Relaxed structures: Pm-3m PbTiO3(110) on I-42d CuGaS2(101)

3 cells of PbTiO3(110) on 2 of CuGaS2(101), with [1-10] along [010]; the film is strained by −0.5% and −4.5% in the plane and +2.0% along its normal. The learned potential PET-MAD placed the film on the substrate, for up to three pairs of terminations. DFT then relaxed up to 6 Å on each side of the interface, with the rest of the substrate held and the rest of the film rigid, and the same atoms of each slab alone.

The interface (20 Cu, 20 Ga, 63 O, 21 Pb, 40 S and 21 Ti atoms), relaxed in r2SCAN+rVV10:
185
Lattice="5.3055 0 0 0 11.7306 0 0 0 57.6" pbc="T T F"
S 3.659 1.563 7.048
S 1.006 7.428 7.048
Cu 5.232 0.267 7.602
Cu 2.58 6.132 7.602
Cu 5.001 2.854 8.255
Cu 2.348 8.719 8.255
S 4.074 4.95 8.554
S 1.421 10.816 8.554
Ga 2.738 0.956 9.005
Ga 0.085 6.821 9.005
S 1.361 2.685 9.711
S 4.013 8.55 9.711
Ga 2.645 4.486 10.3
Ga 5.298 10.351 10.3
S 3.971 0.38 10.885
S 1.318 6.245 10.885
Cu 0.001 2.138 11.462
Cu 2.654 8.004 11.462
S 3.982 3.899 12.062
S 1.329 9.764 12.062
Cu 0 5.665 12.653
Cu 2.653 11.53 12.653
S 1.326 1.565 13.242
S 3.979 7.43 13.242
Ga 2.653 3.332 13.836
Ga 0 9.197 13.836
S 1.324 5.098 14.427
S 3.977 10.964 14.427
Ga 0 0.999 15.019
Ga 2.653 6.865 15.019
S 3.979 2.767 15.613
S 1.326 8.632 15.613
Cu 0 4.532 16.202
Cu 2.653 10.397 16.202
S 1.329 0.433 16.793
S 3.982 6.298 16.793
Cu 2.653 2.199 17.385
Cu 0 8.065 17.385
S 1.326 3.964 17.974
S 3.979 9.83 17.974
Ga 2.653 5.732 18.568
Ga 0 11.597 18.568
S 3.977 1.633 19.159
S 1.324 7.498 19.159
Ga 0 3.399 19.751
Ga 2.653 9.264 19.751
S 3.979 5.166 20.344
S 1.326 11.032 20.344
Cu 2.653 1.066 20.934
Cu 0 6.931 20.934
S 1.329 2.832 21.525
S 3.982 8.698 21.525
Cu 2.653 4.599 22.117
Cu 0 10.464 22.117
S 3.979 0.499 22.706
S 1.326 6.364 22.706
Ga 0 2.266 23.3
Ga 2.653 8.131 23.3
S 3.977 4.032 23.891
S 1.324 9.898 23.891
Ga 5.298 5.804 24.464
Ga 2.666 11.667 24.489
S 1.295 1.663 25.102
S 3.98 7.562 25.069
Cu 2.608 3.44 25.627
Cu 5.276 9.349 25.65
S 1.302 5.217 26.246
S 4.005 11.139 26.259
Cu 2.644 6.976 26.813
Cu 0.162 1.063 27.051
S 3.975 2.823 27.355
S 1.349 8.752 27.365
Ga 5.173 4.645 27.918
Ga 2.648 10.567 28.012
S 3.861 6.344 28.622
S 1.486 0.618 28.883
Ga 5.303 8.075 29.061
Ga 2.808 2.534 29.262
S 4.074 9.84 29.568
S 1.04 3.921 29.722
O 0.774 7.615 30.687
O 3.631 3.277 30.802
Pb 2.283 5.782 31.182
O 3.321 11.614 31.471
Pb 2.419 9.562 31.918
O 4.989 5.562 32.055
Ti 4.795 3.688 32.221
O 5.13 1.658 32.348
Pb 2.202 1.724 32.406
Ti 5.098 7.534 32.406
O 4.89 9.488 32.383
Ti 4.808 11.512 32.446
O 1.313 11.356 33.44
O 0.994 3.749 33.602
O 3.664 3.679 33.63
O 1.036 7.449 33.637
O 3.651 7.435 33.592
O 3.97 11.492 34.05
O 2.323 1.683 34.991
Ti 2.224 3.744 35.008
Pb 4.921 5.578 35.056
Ti 2.37 7.569 35.078
O 2.392 9.473 35.065
Pb 4.972 9.513 35.102
Ti 2.28 11.473 35.061
Pb 4.898 1.794 35.165
O 2.365 5.595 35.192
O 0.892 11.449 36.363
O 1.022 3.628 36.486
O 3.677 3.611 36.457
O 1.03 7.549 36.484
O 3.688 7.547 36.458
O 3.524 11.466 36.627
Pb 2.315 1.684 37.892
O 4.976 1.686 37.895
Ti 4.971 3.641 37.894
Pb 2.315 5.595 37.892
O 4.976 5.596 37.895
Ti 4.971 7.551 37.894
Pb 2.315 9.505 37.892
O 4.976 9.506 37.895
Ti 4.971 11.461 37.894
O 0.992 3.646 39.312
O 3.645 3.641 39.313
O 0.992 7.556 39.312
O 3.645 7.551 39.313
O 0.992 11.466 39.312
O 3.645 11.462 39.313
O 2.323 1.686 40.73
Pb 4.968 1.684 40.728
Ti 2.319 3.641 40.729
O 2.323 5.596 40.73
Pb 4.968 5.595 40.728
Ti 2.319 7.551 40.729
O 2.323 9.506 40.73
Pb 4.968 9.505 40.728
Ti 2.319 11.461 40.729
O 0.992 3.641 42.148
O 3.645 3.646 42.147
O 0.992 7.551 42.148
O 3.645 7.556 42.147
O 0.992 11.462 42.148
O 3.645 11.466 42.147
Pb 2.315 1.684 43.563
O 4.976 1.686 43.566
Ti 4.971 3.641 43.565
Pb 2.315 5.595 43.563
O 4.976 5.596 43.566
Ti 4.971 7.551 43.565
Pb 2.315 9.505 43.563
O 4.976 9.506 43.566
Ti 4.971 11.461 43.565
O 0.992 3.646 44.982
O 3.645 3.641 44.983
O 0.992 7.556 44.982
O 3.645 7.551 44.983
O 0.992 11.466 44.982
O 3.645 11.462 44.983
Pb 4.818 1.688 46.245
Pb 4.818 5.598 46.245
Pb 4.818 9.508 46.245
O 2.351 1.689 46.333
O 2.351 5.599 46.333
O 2.351 9.509 46.333
Ti 2.231 3.642 46.455
Ti 2.231 7.552 46.455
Ti 2.231 11.462 46.455
O 3.85 3.645 47.585
O 3.85 7.555 47.585
O 3.85 11.465 47.585
O 1.286 3.643 48.076
O 1.286 7.553 48.076
O 1.286 11.464 48.076
Ti 4.953 3.643 48.978
Ti 4.953 7.553 48.978
Ti 4.953 11.463 48.978
O 4.902 1.69 49.148
O 4.902 5.6 49.148
O 4.902 9.51 49.148
Pb 2.761 1.687 50.108
Pb 2.761 5.597 50.108
Pb 2.761 9.507 50.108
O 3.88 3.644 50.563
O 3.88 7.554 50.563
O 3.88 11.464 50.563

The strained slab of Pm-3m PbTiO3(110) alone (63 O, 21 Pb and 21 Ti atoms), relaxed in r2SCAN+rVV10:
105
Lattice="5.3055 0 0 0 11.7306 0 0 0 33.6" pbc="T T F"
O 3.923 3.647 6.983
O 3.923 7.557 6.982
O 3.923 11.468 6.983
Pb 2.776 1.702 7.429
Pb 2.775 5.612 7.429
Pb 2.776 9.522 7.427
O 4.887 1.692 8.435
O 4.887 5.603 8.434
O 4.885 9.513 8.435
Ti 4.986 3.664 8.558
Ti 4.987 7.574 8.558
Ti 4.987 11.485 8.559
O 1.364 3.636 9.365
O 1.364 7.546 9.365
O 1.365 11.455 9.365
O 3.921 3.641 9.996
O 3.921 7.551 9.996
O 3.922 11.462 9.997
Ti 2.259 3.723 11.044
Ti 2.259 7.634 11.044
Ti 2.259 11.544 11.044
O 2.349 1.675 11.147
O 2.349 5.586 11.147
O 2.349 9.496 11.148
Pb 4.867 1.729 11.279
Pb 4.867 5.639 11.279
Pb 4.867 9.549 11.279
O 0.944 3.635 12.444
O 0.944 7.545 12.444
O 0.944 11.455 12.443
O 3.582 3.632 12.615
O 3.582 7.543 12.615
O 3.582 11.453 12.615
Pb 2.306 1.69 13.945
O 4.967 1.692 13.947
Ti 4.962 3.646 13.946
Pb 2.306 5.6 13.945
O 4.967 5.602 13.947
Ti 4.962 7.557 13.946
Pb 2.306 9.511 13.945
O 4.967 9.512 13.947
Ti 4.962 11.467 13.946
O 3.636 3.647 15.365
O 0.983 3.651 15.364
O 0.983 7.562 15.364
O 3.636 7.557 15.365
O 0.983 11.472 15.364
O 3.636 11.467 15.365
O 2.314 1.692 16.783
Pb 4.959 1.69 16.78
Ti 2.309 3.646 16.782
O 2.314 5.602 16.783
Pb 4.959 5.6 16.78
Ti 2.309 7.557 16.782
O 2.314 9.512 16.783
Pb 4.959 9.511 16.78
Ti 2.309 11.467 16.782
O 0.983 3.647 18.201
O 3.636 3.651 18.199
O 0.983 7.557 18.201
O 3.636 7.562 18.199
O 0.983 11.467 18.201
O 3.636 11.472 18.199
Pb 2.306 1.69 19.616
O 4.967 1.692 19.618
Ti 4.962 3.646 19.617
Pb 2.306 5.6 19.616
O 4.967 5.602 19.618
Ti 4.962 7.557 19.617
Pb 2.306 9.511 19.616
O 4.967 9.512 19.618
Ti 4.962 11.467 19.617
O 3.636 3.647 21.036
O 0.983 3.651 21.035
O 0.983 7.562 21.035
O 3.636 7.557 21.036
O 0.983 11.472 21.035
O 3.636 11.467 21.036
Pb 4.809 1.693 22.297
Pb 4.809 5.604 22.297
Pb 4.809 9.514 22.297
O 2.342 1.694 22.386
O 2.342 5.605 22.386
O 2.342 9.515 22.386
Ti 2.222 3.647 22.507
Ti 2.222 7.558 22.507
Ti 2.222 11.468 22.507
O 3.841 3.651 23.637
O 3.841 7.561 23.637
O 3.841 11.471 23.637
O 1.277 3.649 24.128
O 1.277 7.559 24.128
O 1.277 11.47 24.128
Ti 4.944 3.649 25.03
Ti 4.944 7.559 25.03
Ti 4.944 11.469 25.03
O 4.893 1.695 25.201
O 4.893 5.606 25.201
O 4.893 9.516 25.201
Pb 2.752 1.693 26.161
Pb 2.752 5.603 26.161
Pb 2.752 9.513 26.161
O 3.87 3.65 26.616
O 3.87 7.56 26.616
O 3.87 11.47 26.616

The interface (20 Cu, 20 Ga, 63 O, 21 Pb, 40 S and 21 Ti atoms), relaxed in r2SCAN+rVV10:
185
Lattice="5.3055 0 0 0 11.7306 0 0 0 57.6" pbc="T T F"
S 3.98 5.031 6.824
S 1.327 10.896 6.824
S 1.266 2.735 7.811
S 3.919 8.601 7.811
Ga 2.272 0.771 7.95
Ga 4.925 6.636 7.95
Ga 2.645 4.394 8.504
Ga 5.298 10.259 8.504
S 4.054 0.371 9.232
S 1.401 6.236 9.232
Cu 0.099 2.175 9.692
Cu 2.752 8.04 9.692
S 3.967 3.873 10.334
S 1.314 9.738 10.334
Cu 5.272 5.646 10.915
Cu 2.62 11.511 10.915
S 1.327 1.569 11.527
S 3.98 7.435 11.527
Ga 2.653 3.332 12.116
Ga 0 9.197 12.116
S 1.324 5.098 12.707
S 3.977 10.964 12.707
Ga 0 0.999 13.299
Ga 2.653 6.865 13.299
S 3.979 2.767 13.893
S 1.326 8.632 13.893
Cu 0 4.532 14.482
Cu 2.653 10.397 14.482
S 1.329 0.433 15.073
S 3.982 6.298 15.073
Cu 2.653 2.199 15.665
Cu 0 8.065 15.665
S 1.326 3.964 16.254
S 3.979 9.83 16.254
Ga 2.653 5.732 16.848
Ga 0 11.597 16.848
S 3.977 1.633 17.439
S 1.324 7.498 17.439
Ga 0 3.399 18.031
Ga 2.653 9.264 18.031
S 3.979 5.166 18.625
S 1.326 11.032 18.625
Cu 2.653 1.066 19.214
Cu 0 6.931 19.214
S 1.329 2.832 19.805
S 3.982 8.698 19.805
Cu 2.653 4.599 20.397
Cu 0 10.464 20.397
S 3.979 0.499 20.986
S 1.326 6.364 20.986
Ga 0 2.266 21.58
Ga 2.653 8.131 21.58
S 3.977 4.032 22.171
S 1.324 9.898 22.171
Ga 0 5.798 22.763
Ga 2.653 11.664 22.763
S 1.326 1.701 23.356
S 3.979 7.566 23.356
Cu 2.653 3.466 23.946
Cu 0 9.331 23.946
S 1.34 5.231 24.544
S 4.003 11.11 24.515
Cu 5.285 1.167 25.144
Cu 2.705 6.967 25.158
S 3.942 2.925 25.727
S 1.367 8.748 25.66
Ga 0.018 4.635 26.319
Ga 2.659 10.517 26.258
S 1.366 0.578 26.856
S 4.074 6.447 26.914
Ga 0.157 8.194 27.509
Ga 2.656 2.365 27.566
S 4.045 9.961 28.002
Cu 4.98 0.291 28.244
S 1.218 4.074 28.191
Cu 2.485 5.9 28.338
S 1.419 7.607 29.3
S 3.782 1.773 29.368
Cu 4.728 3.785 29.659
Cu 3.162 8.823 29.788
Pb 0.752 10.776 30.679
O 4.264 5.074 30.986
O 4.491 9.07 31.168
O 5 0.666 31.726
Pb 0.25 6.893 31.855
O 2.7 10.884 32.172
O 3.134 2.852 32.362
Pb 0.67 2.784 32.544
Ti 3.278 4.8 32.543
O 3.213 7.034 32.497
Ti 3.405 0.844 32.565
Ti 3.242 8.912 32.633
O 1.709 4.948 33.616
O 1.692 1.093 33.794
O 1.717 8.912 33.784
O 4.41 4.924 33.885
O 4.375 9.046 34.002
O 4.26 0.938 34.177
O 0.466 3.019 35.172
Ti 0.603 4.914 35.239
O 0.445 6.902 35.228
Ti 0.602 8.807 35.228
Ti 0.597 0.91 35.256
Pb 3.27 6.859 35.276
Pb 3.27 2.869 35.407
Pb 3.251 10.729 35.454
O 0.515 10.808 35.471
O 1.871 4.957 36.627
O 1.899 1.094 36.672
O 4.521 4.946 36.684
O 1.85 8.807 36.686
O 4.499 8.835 36.725
O 4.57 1.11 36.797
Ti 3.201 1.026 38.115
Pb 0.552 2.98 38.114
O 3.197 2.982 38.116
Ti 3.201 4.937 38.115
Pb 0.552 6.891 38.114
O 3.197 6.892 38.116
Ti 3.201 8.847 38.115
Pb 0.552 10.801 38.114
O 3.197 10.803 38.116
O 1.875 1.032 39.533
O 4.528 1.027 39.534
O 1.875 4.942 39.533
O 4.528 4.937 39.534
O 4.528 8.848 39.534
O 1.875 8.852 39.533
Pb 3.205 2.98 40.949
Pb 3.205 6.891 40.949
Pb 3.205 10.801 40.949
Ti 0.549 1.026 40.951
O 0.544 2.982 40.952
Ti 0.549 4.937 40.951
O 0.544 6.892 40.952
Ti 0.549 8.847 40.951
O 0.544 10.803 40.952
O 1.875 1.027 42.369
O 4.528 1.032 42.368
O 1.875 4.937 42.369
O 4.528 4.942 42.368
O 1.875 8.848 42.369
O 4.528 8.852 42.368
Ti 3.201 1.026 43.786
Pb 0.552 2.98 43.785
O 3.197 2.982 43.787
Ti 3.201 4.937 43.786
Pb 0.552 6.891 43.785
O 3.197 6.892 43.787
Ti 3.201 8.847 43.786
Pb 0.552 10.801 43.785
O 3.197 10.803 43.787
O 1.875 1.032 45.204
O 4.528 1.027 45.205
O 1.875 4.942 45.204
O 4.528 4.937 45.205
O 4.528 8.848 45.205
O 1.875 8.852 45.204
Pb 3.355 2.984 46.466
Pb 3.355 6.894 46.466
Pb 3.355 10.804 46.466
O 0.516 2.985 46.555
O 0.516 6.895 46.555
O 0.516 10.805 46.555
Ti 0.636 1.028 46.676
Ti 0.636 4.938 46.676
Ti 0.636 8.848 46.676
O 4.322 1.031 47.806
O 4.322 4.941 47.806
O 4.322 8.851 47.806
O 1.581 1.029 48.297
O 1.581 4.939 48.297
O 1.581 8.85 48.297
Ti 3.22 1.029 49.199
Ti 3.22 4.939 49.199
Ti 3.22 8.85 49.199
O 3.27 2.986 49.37
O 3.27 6.896 49.37
O 3.27 10.806 49.37
Pb 0.106 2.983 50.33
Pb 0.106 6.893 50.33
Pb 0.106 10.803 50.33
O 4.293 1.03 50.785
O 4.293 4.94 50.785
O 4.293 8.85 50.785
